Relaxed point defects in Ba2Si5N8 (Pmn21)

Each is one defect in a periodic cell, named by the atoms that it adds and removes. Nearby atoms may have rearranged, and its site needn't be the most stable one. Unless it was free, the lattice is the bulk crystal's, which may come from another functional.

One interstitial Ba atom (Ba17N64Si40, charge +2), loosely relaxed in r2SCAN:
121
Lattice="0 6.9675 -9.3863 0 6.9675 9.3863 11.567 6.9675 0" pbc="T T T"
N 5.777 11.021 -8.475
Si 7.221 11.583 -7.609
N 10.027 13.256 -7.47
N 2.859 8.393 -6.235
N 4.377 10.832 -5.996
N 7.212 10.831 -5.984
N 10.154 10.798 -5.996
Ba 5.814 7.999 -5.917
Si 8.671 9.888 -5.551
Si 2.932 9.925 -5.537
Ba 11.262 14.618 -5.475
Si 5.786 11.156 -4.95
Si 0.006 4.113 -4.939
Ba 2.9 6.13 -4.679
Ba 8.534 13.01 -4.655
N 5.781 12.716 -4.368
N 0.019 5.594 -4.226
N 2.898 9.888 -3.777
N 8.691 9.877 -3.764
N 0.006 2.881 -3.713
N 0.01 9.914 -3.746
N 5.795 9.935 -3.714
Si 5.775 6.622 -2.916
Si 1.46 9.298 -2.928
Si 4.347 9.329 -2.915
Si 7.241 9.317 -2.912
Si 10.122 9.259 -2.921
Si 5.778 13.584 -2.891
N 10.207 14.578 -2.863
Si 10.118 16.273 -2.918
Si 0.012 6.557 -2.82
N 1.365 7.615 -2.847
N 4.404 7.648 -2.838
N 7.156 7.638 -2.835
N 7.161 14.606 -2.829
N 0.016 12.368 -1.775
N 0.012 5.584 -1.457
N 5.785 5.587 -1.529
N 5.792 12.56 -1.509
N 1.48 10.032 -1.301
N 10.141 10.006 -1.27
N 4.33 10.107 -1.315
N 7.266 10.08 -1.296
Ba 2.893 12.933 -1.252
N 10.1 17.003 -1.3
N 7.257 17.057 -1.307
N 1.447 3.031 -1.243
Ba 2.916 6.001 -1.237
Ba 8.672 12.921 -1.227
Si 0.004 4.039 -0.875
Si 0.011 10.95 -0.924
Si 5.796 11.02 -0.87
Si 2.962 2.806 -0.303
Ba 11.189 7.318 -0.307
Si 8.681 9.737 -0.255
Si 2.92 9.774 -0.277
Si 8.674 16.708 -0.263
Ba 5.803 7.827 0.001
Ba 5.819 14.787 0.006
Ba 11.563 14.784 0.023
N 2.975 8.226 0.304
N 8.659 8.165 0.318
N 3.005 15.194 0.35
N 8.678 15.156 0.312
N 0.016 4.332 0.891
N 5.795 11.002 0.916
N 0.001 11.095 0.866
N 2.861 4.051 0.968
N 2.902 10.999 0.968
N 8.694 10.987 0.966
N 8.673 17.946 0.968
Ba 0.808 2.121 1.645
Si 4.351 4.639 1.779
Si 1.483 4.871 1.761
Si 8.648 7.315 1.807
Si 2.954 7.424 1.795
Si 1.454 11.612 1.763
Si 4.363 11.565 1.783
Si 7.23 11.592 1.767
Si 10.105 11.666 1.775
N 1.542 13.302 1.844
N 7.297 13.27 1.847
Si 2.989 14.242 1.794
Si 8.652 14.32 1.796
Si 10.118 18.542 1.779
N 4.259 6.31 1.878
N 7.28 6.291 1.882
N 1.526 6.495 1.862
N 4.331 13.245 1.904
N 10.029 13.321 1.924
N 8.649 8.331 3.198
N 2.952 8.396 3.197
N 8.632 15.336 3.177
N 10.18 10.766 3.327
N 1.483 3.958 3.362
N 1.424 10.832 3.382
N 4.366 10.838 3.407
N 7.225 10.834 3.388
Ba 11.558 15.002 3.425
Ba 5.788 8.013 3.458
Si 2.903 9.92 3.846
Si 8.677 9.884 3.809
Si 0.008 4.169 4.385
Si 5.795 11.164 4.427
Ba 8.672 13.096 4.647
Ba 2.923 6.161 4.69
N 11.548 12.724 4.847
N 5.784 12.721 5.003
N 2.878 9.89 5.633
N 8.69 9.887 5.6
N 5.793 9.936 5.663
Si 0.007 6.545 6.329
N 1.371 7.574 6.514
Si 1.449 9.254 6.48
Si 4.342 9.325 6.453
Si 7.239 9.317 6.459
N 10.185 14.533 6.517
N 4.409 7.649 6.568
Ba 8.526 12.793 8.034
N 4.335 10.106 8.062
Si 5.788 11.02 8.514

One interstitial Ba atom (Ba17N64Si40, charge +1, atomic moments summing to 0.6 μB), loosely relaxed in r2SCAN:
121
Lattice="0 6.9675 -9.3863 0 6.9675 9.3863 11.567 6.9675 0" pbc="T T T"
N 5.778 11.013 -8.478
Si 7.22 11.576 -7.613
N 9.962 13.206 -7.436
N 2.951 8.398 -6.245
N 4.387 10.847 -5.997
N 7.219 10.829 -5.983
N 10.161 10.774 -5.99
Ba 5.811 7.992 -5.921
Si 2.945 9.927 -5.545
Si 8.675 9.879 -5.548
Ba 11.177 14.631 -5.515
Si 5.79 11.158 -4.953
Si 0.009 4.115 -4.936
Ba 2.875 6.154 -4.695
Ba 8.548 12.994 -4.655
N 5.78 12.717 -4.368
N 0.039 5.599 -4.233
N 2.9 9.886 -3.78
N 8.693 9.873 -3.762
N 0.007 2.884 -3.71
N 0.011 9.92 -3.736
N 5.796 9.935 -3.716
Si 5.776 6.619 -2.917
Si 1.459 9.299 -2.931
Si 4.347 9.328 -2.918
Si 7.242 9.314 -2.914
Si 10.126 9.259 -2.913
Si 5.78 13.584 -2.892
N 10.202 14.581 -2.851
Si 10.122 16.275 -2.917
Si 0.011 6.563 -2.831
N 1.367 7.618 -2.83
N 4.407 7.648 -2.837
N 7.157 7.636 -2.844
N 7.163 14.604 -2.829
N 0.031 12.387 -1.742
N 5.784 5.586 -1.529
N 5.793 12.558 -1.511
N 11.558 12.551 -1.464
N 1.476 3.083 -1.276
N 1.48 10.038 -1.302
N 10.14 10.005 -1.265
N 4.329 10.108 -1.319
N 7.266 10.079 -1.299
N 10.1 17.009 -1.299
N 7.256 17.052 -1.312
Ba 2.912 5.986 -1.25
Ba 2.884 12.95 -1.243
Ba 8.676 12.913 -1.23
Si 0.012 4.037 -0.87
Si 0.011 10.959 -0.915
Si 5.797 11.018 -0.874
Si 2.953 2.812 -0.301
Si 8.679 9.729 -0.252
Si 2.917 9.774 -0.281
Si 8.672 16.7 -0.27
Ba 11.192 7.353 -0.235
Ba 5.793 7.823 -0.004
Ba 5.814 14.789 -0.001
Ba 11.565 14.784 0.017
N 2.974 8.226 0.296
N 8.621 8.156 0.315
N 8.684 15.147 0.306
N 3.008 15.199 0.341
N 0.023 4.33 0.892
N 5.799 10.994 0.911
N 0.001 11.086 0.878
N 2.881 4.073 0.953
N 2.9 10.995 0.967
N 8.696 10.982 0.968
N 8.665 17.921 0.968
Ba 0.788 2.114 1.723
Si 4.356 4.647 1.773
Si 1.498 4.864 1.76
N 1.522 6.496 1.847
Si 8.621 7.303 1.806
Si 2.948 7.424 1.788
Si 1.454 11.614 1.769
Si 4.364 11.565 1.773
Si 7.231 11.591 1.763
Si 10.113 11.658 1.774
N 7.299 13.269 1.836
Si 3.005 14.255 1.786
Si 8.656 14.314 1.793
Si 10.105 18.517 1.784
N 4.258 6.319 1.881
N 7.246 6.285 1.861
N 4.343 13.243 1.873
N 1.561 13.301 1.86
N 10.03 13.314 1.93
N 8.584 8.33 3.194
N 2.943 8.399 3.188
N 8.633 15.328 3.176
N 10.182 10.761 3.329
N 1.516 3.999 3.373
N 1.427 10.832 3.385
N 4.366 10.842 3.399
N 7.222 10.844 3.387
Ba 11.565 14.994 3.432
Ba 5.78 8.006 3.455
Si 2.904 9.921 3.841
Si 8.667 9.883 3.802
Si 0.022 4.166 4.387
Si 5.791 11.166 4.424
Ba 2.922 6.167 4.687
Ba 8.68 13.087 4.658
N 11.542 12.718 4.873
N 5.778 12.721 5.002
N 2.887 9.889 5.623
N 8.692 9.884 5.595
N 5.796 9.934 5.657
Si 0.009 6.553 6.358
N 1.375 7.587 6.514
Si 1.456 9.268 6.48
Si 4.345 9.326 6.452
Si 7.242 9.314 6.454
N 10.184 14.536 6.525
N 4.413 7.65 6.569
Ba 8.551 12.802 8.04
N 4.338 10.104 8.059
Si 5.787 11.019 8.511

One interstitial Si atom (Ba16N64Si41, charge +4), loosely relaxed in r2SCAN:
121
Lattice="0 6.9675 -9.3863 0 6.9675 9.3863 11.567 6.9675 0" pbc="T T T"
N 5.775 11.037 -8.507
Si 7.216 11.605 -7.642
N 10.036 13.275 -7.523
Ba 5.853 7.993 -5.96
N 4.355 10.844 -6.035
N 7.2 10.844 -6.017
N 10.117 10.822 -6.001
Ba 11.464 14.96 -5.955
N 2.875 8.284 -5.83
Si 2.876 10.054 -5.661
Si 8.66 9.89 -5.578
Si 11.532 11.098 -4.983
Si 5.805 11.206 -4.998
Ba 2.879 5.543 -4.737
Ba 8.655 13.094 -4.706
N 0.051 5.714 -4.446
N 5.756 12.746 -4.402
Si 2.876 8.121 -4.081
N 2.877 9.883 -3.781
N 8.662 9.874 -3.791
N 11.558 9.916 -3.715
N 5.809 10.017 -3.725
N 11.511 16.986 -3.724
N 1.482 7.747 -3.165
N 4.272 7.746 -3.167
Si 0.027 6.564 -2.995
Si 5.726 6.562 -2.994
Si 10.103 9.314 -2.923
Si 7.239 9.35 -2.917
Si 1.308 9.507 -2.872
Si 4.445 9.506 -2.872
Si 5.783 13.58 -2.903
Si 10.081 16.318 -2.916
N 6.987 7.682 -2.831
N 7.166 14.6 -2.825
N 10.333 14.65 -2.831
N 0.126 5.602 -1.588
N 5.628 5.601 -1.587
N 5.78 12.555 -1.519
N 11.537 19.522 -1.518
N 1.474 3.081 -1.288
N 1.424 10.092 -1.285
N 4.328 10.091 -1.285
N 7.254 10.092 -1.303
N 10.102 10.116 -1.323
Ba 8.686 12.923 -1.254
N 7.219 17.084 -1.323
N 10.065 17.059 -1.302
Ba 2.881 5.896 -1.161
Ba 2.868 12.986 -1.179
Si 0.014 4.051 -0.904
Si 5.821 11.045 -0.842
Si 11.498 18.013 -0.841
Si 2.876 9.753 -0.257
Si 8.685 9.766 -0.272
Si 8.635 16.734 -0.27
Si 2.877 2.76 -0.218
Ba 5.835 7.807 0.018
Ba 11.532 7.815 0.005
Ba 5.791 14.793 0.018
Ba 11.483 14.778 0.021
N 2.877 8.189 0.257
N 8.688 8.201 0.291
N 8.631 15.168 0.291
N 2.877 15.207 0.562
N 5.775 11.026 0.92
N 11.545 11.036 0.878
N 11.545 17.993 0.921
N 2.876 4.012 0.986
N 2.876 10.986 0.96
N 8.659 10.988 0.963
N 8.661 17.956 0.964
Si 1.407 4.649 1.718
Si 4.346 4.649 1.718
Si 2.877 7.3 1.724
Si 10.103 11.605 1.744
N 1.487 6.311 1.766
N 4.266 6.311 1.768
N 7.287 6.317 1.83
Si 8.667 7.339 1.768
Si 1.415 11.546 1.784
Si 4.338 11.545 1.784
Si 7.221 11.598 1.774
N 10.033 13.284 1.831
Si 8.653 14.306 1.768
Si 10.099 18.566 1.774
N 7.285 13.274 1.864
Si 2.876 14.197 1.92
N 1.499 13.223 2.013
N 4.253 13.222 2.013
N 2.877 8.252 3.137
N 8.67 8.356 3.16
N 8.652 15.324 3.16
N 1.396 3.876 3.351
Ba 5.791 7.98 3.421
N 1.404 10.705 3.365
N 4.351 10.704 3.365
N 7.203 10.82 3.385
N 10.121 10.844 3.369
Ba 11.53 14.946 3.422
Si 2.877 9.746 3.783
Si 8.661 9.89 3.809
Si 5.789 11.097 4.403
Si 11.514 11.207 4.39
Ba 2.873 6.185 4.735
Ba 8.667 13.093 4.682
N 5.704 12.681 4.94
N 11.564 12.747 4.985
N 2.877 9.82 5.574
N 8.658 9.874 5.596
N 5.763 9.914 5.671
Si 1.433 9.29 6.474
Si 4.32 9.29 6.474
Si 7.217 9.314 6.464
Si 11.537 13.58 6.485
N 1.356 7.62 6.593
N 4.398 7.619 6.594
N 10.153 14.601 6.56
N 4.28 10.047 8.098
Ba 8.638 12.923 8.131
Si 5.74 11.018 8.484

One interstitial Si atom (Ba16N64Si41, charge +3, atomic moments summing to 0.6 μB), loosely relaxed in r2SCAN:
121
Lattice="0 6.9675 -9.3863 0 6.9675 9.3863 11.567 6.9675 0" pbc="T T T"
N 5.774 11.035 -8.508
Si 7.215 11.605 -7.643
N 10.034 13.272 -7.52
N 2.878 8.361 -5.952
N 7.199 10.848 -6.018
N 10.113 10.819 -6.005
N 4.357 10.884 -6.026
Ba 5.83 7.977 -5.948
Ba 11.491 14.943 -5.947
Si 2.877 10.062 -5.673
Si 8.654 9.891 -5.579
Si 11.527 11.1 -4.985
Si 5.803 11.21 -4.993
Ba 8.664 13.098 -4.705
Ba 2.878 5.41 -4.585
N 0.025 5.712 -4.433
N 5.769 12.752 -4.396
Si 2.876 7.994 -4.139
N 2.876 9.822 -3.81
N 8.66 9.883 -3.792
N 11.56 9.907 -3.72
N 5.802 10.016 -3.725
N 11.518 16.984 -3.724
N 1.455 7.756 -3.088
N 4.298 7.756 -3.088
Si 0.032 6.582 -2.983
Si 5.721 6.582 -2.983
Si 7.234 9.348 -2.923
Si 10.1 9.317 -2.925
Si 1.33 9.489 -2.879
Si 4.423 9.488 -2.879
Si 5.798 13.578 -2.895
Si 10.086 16.315 -2.922
N 7.017 7.675 -2.841
N 7.175 14.606 -2.826
N 10.303 14.642 -2.841
N 0.116 5.606 -1.579
N 5.636 5.605 -1.58
N 5.809 12.559 -1.512
N 11.51 19.526 -1.511
N 1.472 3.086 -1.296
N 1.436 10.125 -1.295
N 4.317 10.124 -1.295
N 7.251 10.087 -1.305
N 10.1 10.118 -1.325
Ba 8.686 12.929 -1.254
N 7.22 17.085 -1.325
N 10.069 17.054 -1.304
Ba 2.876 12.983 -1.164
Ba 2.876 5.937 -1.14
Si 0.013 4.056 -0.904
Si 5.818 11.046 -0.844
Si 11.502 18.014 -0.843
Si 2.876 9.776 -0.261
Si 8.684 9.766 -0.275
Si 8.636 16.734 -0.275
Si 2.876 2.76 -0.225
Ba 5.827 7.822 0.007
Ba 11.54 7.818 0.015
Ba 5.78 14.786 0.017
Ba 11.493 14.79 0.007
N 2.876 8.213 0.261
N 8.688 8.203 0.292
N 8.631 15.17 0.292
N 2.876 15.193 0.514
N 5.775 11.025 0.919
N 11.546 11.034 0.879
N 11.545 17.993 0.92
N 2.876 4.01 0.987
N 2.877 10.991 0.97
N 8.66 10.988 0.96
N 8.66 17.956 0.96
Si 1.407 4.654 1.72
Si 4.346 4.654 1.72
N 1.488 6.319 1.747
N 4.265 6.319 1.746
Si 2.876 7.309 1.717
Si 10.105 11.605 1.743
N 7.286 6.318 1.823
Si 8.669 7.34 1.769
Si 1.417 11.558 1.789
Si 4.337 11.558 1.789
Si 7.22 11.596 1.77
N 10.034 13.286 1.823
Si 8.651 14.307 1.769
Si 10.1 18.564 1.77
N 7.287 13.272 1.867
Si 2.877 14.226 1.924
N 1.498 13.236 1.983
N 4.256 13.236 1.982
N 2.877 8.246 3.136
N 8.671 8.357 3.16
N 8.65 15.325 3.16
N 1.396 3.915 3.361
Ba 5.795 7.976 3.414
N 1.389 10.691 3.356
N 4.365 10.69 3.356
N 7.207 10.818 3.381
N 10.122 10.848 3.368
Ba 11.525 14.944 3.414
Si 2.877 9.743 3.777
Si 8.666 9.891 3.808
Si 5.794 11.1 4.402
Si 11.518 11.211 4.394
Ba 8.656 13.098 4.681
Ba 2.877 6.199 4.751
N 5.729 12.679 4.954
N 11.551 12.752 4.991
N 2.876 9.74 5.575
N 8.66 9.883 5.594
N 5.76 9.907 5.667
Si 1.429 9.271 6.479
Si 4.324 9.27 6.479
Si 7.22 9.317 6.461
Si 11.522 13.578 6.492
N 1.344 7.605 6.616
N 4.409 7.604 6.616
N 10.145 14.606 6.559
N 4.281 10.053 8.09
Ba 8.634 12.929 8.132
Si 5.74 11.023 8.482

N in place of one Ba atom (Ba15N65Si40, charge +1), loosely relaxed in r2SCAN:
120
Lattice="0 6.9675 -9.3863 0 6.9675 9.3863 11.567 6.9675 0" pbc="T T T"
N 5.821 11.064 -8.459
Si 2.818 7.45 -7.573
Si 7.273 11.581 -7.593
N 1.178 6.234 -7.438
N 10.388 13.202 -7.437
N 0 6.817 -7.253
N 2.896 8.389 -6.209
N 4.358 10.828 -5.99
N 7.214 10.837 -5.985
N 10.143 10.814 -5.97
Ba 5.736 7.99 -5.906
Si 2.845 9.922 -5.563
Si 8.646 9.888 -5.527
Si 5.782 11.166 -4.952
Si 0 4.194 -4.907
Ba 2.775 6.237 -4.674
Ba 8.787 13.207 -4.673
N 5.785 12.726 -4.386
N 11.566 12.716 -4.374
N 2.886 9.89 -3.785
N 8.667 9.886 -3.759
N -0.001 2.946 -3.714
N -0.001 9.921 -3.718
N 5.788 9.939 -3.71
Si 1.437 9.302 -2.952
Si 10.129 16.269 -2.951
Si 5.77 6.612 -2.908
Si -0.001 6.657 -2.932
Si 4.327 9.327 -2.928
Si 7.223 9.312 -2.901
Si 10.11 9.32 -2.917
Si 5.796 13.579 -2.908
N 1.388 7.64 -2.754
N 4.402 7.647 -2.836
N 7.152 7.634 -2.809
N 7.163 14.615 -2.836
N 10.178 14.607 -2.755
N -0.001 5.621 -1.542
N 5.768 5.587 -1.519
N 5.797 12.554 -1.52
N -0.001 12.578 -1.438
N 1.466 3.155 -1.312
N 1.47 10.087 -1.324
N 4.317 10.096 -1.305
N 7.243 10.057 -1.267
N 10.099 10.122 -1.312
Ba 2.901 12.913 -1.269
N 7.249 17.064 -1.305
N 10.095 17.054 -1.324
Ba 2.887 5.963 -1.233
Ba 8.676 12.93 -1.23
Si -0.001 4.116 -0.881
Si -0.001 10.991 -0.921
Si 5.781 11.024 -0.861
Si 2.873 2.813 -0.262
Si 2.888 9.745 -0.303
Si 8.692 9.782 -0.262
Si 8.678 16.712 -0.303
Ba 0 1.093 -0.136
Ba 0 7.806 -0.013
Ba 5.79 7.808 -0.003
Ba 5.775 14.772 -0.007
N 2.936 8.209 0.315
N 8.802 8.195 0.306
N 2.764 15.161 0.306
N 8.628 15.176 0.316
N -0.001 4.109 0.897
N -0.001 10.884 0.901
N 5.745 11.065 0.927
N 2.907 4.021 0.983
N 2.846 10.977 0.964
N 8.658 10.988 0.984
N 8.72 17.944 0.964
Si 1.445 4.647 1.777
Si 4.357 4.637 1.79
N 1.542 6.329 1.849
Si 2.919 7.348 1.791
Si 8.749 7.451 1.813
Si 1.401 11.375 1.784
Si 4.293 11.581 1.793
Si 7.208 11.605 1.791
Si 10.12 11.615 1.777
N 10.024 13.297 1.85
Si 8.647 14.315 1.791
Si 10.165 18.343 1.784
N 4.309 6.323 1.875
N 7.545 6.27 1.867
N 4.022 13.237 1.867
N 7.256 13.291 1.878
N 2.905 8.371 3.181
N 8.671 8.39 3.177
N 8.662 15.337 3.181
N 1.44 3.923 3.391
N 1.423 10.812 3.415
N 4.351 10.837 3.402
N 7.208 10.828 3.397
N 10.126 10.892 3.391
Ba 0.003 7.939 3.478
Ba 5.828 7.99 3.477
Si 8.72 9.923 3.824
Si 2.92 9.888 3.86
Si 0 4.145 4.412
Si 5.783 11.166 4.435
Ba 2.891 6.132 4.683
Ba 8.673 13.096 4.688
N 5.78 12.726 5.001
N 11.566 12.678 5.048
N 2.899 9.887 5.628
N 8.68 9.89 5.601
N 5.778 9.939 5.677
Si -0.001 6.591 6.505
Si 1.456 9.319 6.47
Si 4.342 9.313 6.485
Si 7.239 9.327 6.458
N 1.37 7.64 6.578
N 4.414 7.635 6.577
N 10.196 14.607 6.578
N 4.323 10.058 8.12
Ba 8.666 12.913 8.114
Si 5.785 11.024 8.526

N in place of one Ba atom (Ba15N65Si40, charge -1), loosely relaxed in r2SCAN:
120
Lattice="0 6.9675 -9.3863 0 6.9675 9.3863 11.567 6.9675 0" pbc="T T T"
N 5.81 11.049 -8.469
N 10.202 13.236 -7.672
Si 2.801 7.405 -7.624
Si 7.273 11.589 -7.613
N 11.559 13.243 -6.849
N 2.89 8.382 -6.256
N 4.352 10.823 -5.999
N 7.213 10.854 -5.991
N 10.128 10.851 -5.971
Ba 5.727 7.98 -5.928
Si 2.846 9.9 -5.58
Si 8.66 9.911 -5.543
Si 5.782 11.168 -4.966
Si 11.566 11.183 -4.937
Ba 2.669 6.259 -4.709
Ba 8.895 13.237 -4.723
N 5.755 12.725 -4.391
N 0.001 5.68 -4.198
N 2.882 9.867 -3.796
N 8.673 9.89 -3.765
N -0.001 9.913 -3.715
N 5.786 9.938 -3.724
N 11.566 9.894 -3.742
Si 5.778 6.61 -2.916
N 4.402 7.638 -2.869
Si 1.437 9.308 -2.93
Si 4.328 9.319 -2.936
Si 7.23 9.324 -2.915
Si 10.123 9.321 -2.916
Si 5.789 13.578 -2.915
N 7.165 14.605 -2.867
Si 10.129 16.275 -2.93
Si -0.001 6.642 -2.83
N 7.148 7.647 -2.803
N 1.38 7.647 -2.709
N 10.185 14.614 -2.711
N 5.78 5.594 -1.522
N -0.001 12.578 -1.453
N 5.784 12.56 -1.522
N 11.565 12.618 -1.409
N 1.459 3.159 -1.31
Ba 2.893 5.96 -1.259
N 1.476 10.1 -1.318
N 4.318 10.086 -1.313
N 7.242 10.092 -1.294
N 10.105 10.127 -1.311
Ba 8.669 12.928 -1.254
N 7.248 17.054 -1.313
N 10.09 17.067 -1.318
Ba 2.863 12.927 -1.231
Si 0 11.007 -0.886
Si 5.775 11.028 -0.869
Si 11.565 11.067 -0.848
Si 2.882 2.827 -0.279
Si 2.89 9.75 -0.282
Si 8.683 9.794 -0.28
Si 8.677 16.718 -0.281
Ba 5.812 7.82 -0.005
Ba 0 7.858 0.039
Ba 5.757 14.785 -0.006
Ba 11.564 7.991 0.112
N 2.934 8.195 0.306
N 8.729 8.228 0.28
N 2.833 15.195 0.281
N 8.632 15.163 0.307
N -0.001 4.078 0.932
N 0 10.896 0.899
N 5.755 11.049 0.918
N 2.9 4.037 0.973
N 2.859 10.952 0.983
N 8.666 11.003 0.974
N 8.708 17.919 0.983
N 1.361 13.234 1.72
Si 1.444 4.648 1.785
Si 4.356 4.635 1.781
N 7.462 6.294 1.807
Si 2.918 7.35 1.792
Si 8.762 7.406 1.761
Si 1.385 11.508 1.778
Si 4.294 11.589 1.774
Si 7.21 11.603 1.781
Si 10.122 11.617 1.784
N 4.101 13.261 1.81
Si 8.648 14.318 1.793
Si 10.183 18.478 1.779
N 1.539 6.33 1.871
N 4.303 6.319 1.875
N 7.263 13.287 1.877
N 10.028 13.298 1.871
N 8.679 8.382 3.129
N 2.909 8.378 3.178
N 8.66 15.346 3.179
N 1.44 3.917 3.397
N 1.435 10.847 3.414
N 7.213 10.823 3.387
N 4.353 10.854 3.396
N 10.126 10.883 3.396
Ba 0 7.966 3.489
Ba 5.848 7.978 3.459
Si 2.905 9.91 3.844
Si 8.72 9.9 3.806
Si -0.001 4.148 4.422
Si 5.784 11.167 4.421
Ba 2.886 6.131 4.7
Ba 8.677 13.099 4.699
N 5.811 12.725 4.994
N -0.001 5.714 5.051
N 2.893 9.889 5.621
N 8.684 9.866 5.59
N 5.781 9.937 5.662
Si 0 6.604 6.52
Si 1.442 9.322 6.47
Si 4.336 9.324 6.471
Si 7.239 9.319 6.451
N 1.376 7.641 6.571
N 4.419 7.647 6.582
N 10.19 14.608 6.572
N 4.324 10.09 8.093
Ba 8.703 12.927 8.156
Si 5.791 11.028 8.516

N in place of one Ba atom (Ba15N65Si40, charge -3), loosely relaxed in r2SCAN:
120
Lattice="0 6.9675 -9.3863 0 6.9675 9.3863 11.567 6.9675 0" pbc="T T T"
N 5.775 11.028 -8.495
Si 2.981 7.527 -7.704
Si 7.209 11.597 -7.626
N 9.941 13.245 -7.575
Ba 11.562 15.049 -6.485
N 2.931 8.384 -6.211
N 7.195 10.835 -6.001
N 10.124 10.825 -5.999
N 4.346 10.854 -6.01
Ba 5.751 7.988 -5.946
Si 2.883 9.909 -5.569
Si 8.659 9.904 -5.557
Si 5.769 11.178 -4.974
Si 11.54 11.144 -4.941
Ba 2.8 6.131 -4.757
Ba 8.735 13.139 -4.727
N 5.748 12.731 -4.387
N 11.512 12.712 -4.379
N 2.874 9.877 -3.788
N 8.663 9.933 -3.773
N 11.554 16.829 -3.768
N 5.762 9.955 -3.731
N 11.542 9.965 -3.658
Si 5.811 6.632 -2.913
N 7.17 7.679 -2.868
Si 1.43 9.283 -2.941
Si 4.32 9.327 -2.928
Si 10.1 9.316 -2.9
Si 7.219 9.357 -2.926
Si 11.555 13.548 -2.9
Si 5.751 13.59 -2.907
N 7.148 14.6 -2.853
Si 10.112 16.246 -2.941
N 1.365 7.611 -2.775
N 4.424 7.651 -2.834
N 10.179 14.576 -2.754
N 11.527 19.493 -1.573
N 0.005 5.525 -1.514
N 5.874 5.634 -1.517
N 5.757 12.562 -1.534
N 1.491 3.078 -1.285
Ba 2.897 5.966 -1.286
N 1.442 10.07 -1.331
N 4.293 10.084 -1.309
N 7.221 10.119 -1.31
N 10.063 10.055 -1.283
Ba 8.671 12.895 -1.263
N 7.249 17.038 -1.323
N 10.088 17.037 -1.337
Ba 2.664 13.133 -1.083
Si 5.74 11.04 -0.873
Si 11.547 17.98 -0.906
Si 11.565 10.939 -0.847
Si 2.96 2.867 -0.304
Si 2.86 9.766 -0.291
Si 8.646 9.751 -0.258
Si 8.681 16.726 -0.29
Ba 5.756 7.828 -0.012
Ba 5.866 14.772 -0.047
Ba 11.553 14.771 0
N 2.849 8.212 0.319
N 8.459 8.231 0.348
N 8.71 15.171 0.317
N 3.412 15.361 0.308
N 2.868 4.078 0.949
N 11.552 11.047 0.93
N 5.738 11.052 0.915
N 11.523 17.908 0.882
N 2.837 10.968 0.973
N 8.656 11.003 0.966
N 8.649 17.935 0.961
N 1.5 13.825 1.196
Si 4.333 4.641 1.75
Si 1.424 4.653 1.769
N 4.26 6.317 1.816
Si 2.885 7.337 1.792
Si 8.61 7.33 1.777
Si 4.273 11.625 1.781
Si 7.197 11.605 1.764
Si 10.109 11.603 1.771
Si 8.676 14.313 1.796
Si 10.112 18.56 1.758
N 1.501 6.33 1.893
N 7.233 6.303 1.883
Si 1.365 11.379 1.851
N 4.214 13.291 1.884
N 7.295 13.285 1.856
N 10.038 13.279 1.884
N 1.349 12.944 2.377
N 2.957 8.319 3.199
N 8.639 8.355 3.163
N 8.648 15.331 3.186
N 1.422 3.875 3.382
N 1.354 10.602 3.44
N 4.319 10.836 3.397
N 7.189 10.832 3.375
N 10.114 10.83 3.38
Ba 5.773 7.977 3.453
Ba 11.555 14.943 3.521
Si 8.661 9.885 3.805
Si 2.887 9.843 3.863
Si 11.55 11.127 4.418
Si 5.766 11.17 4.41
Ba 8.67 13.073 4.719
Ba 2.87 6.11 4.764
N 5.794 12.724 5.001
N 11.544 12.675 5.01
N 2.881 9.896 5.623
N 5.791 9.937 5.637
N 8.672 9.86 5.585
N 1.354 7.638 6.409
Si 7.23 9.312 6.444
N 10.165 14.608 6.416
Si 1.433 9.31 6.483
Si 4.336 9.361 6.459
Si 11.544 13.586 6.485
N 4.404 7.684 6.558
N 4.327 10.24 7.993
Ba 8.851 13.076 8.248
Si 5.817 11.059 8.49
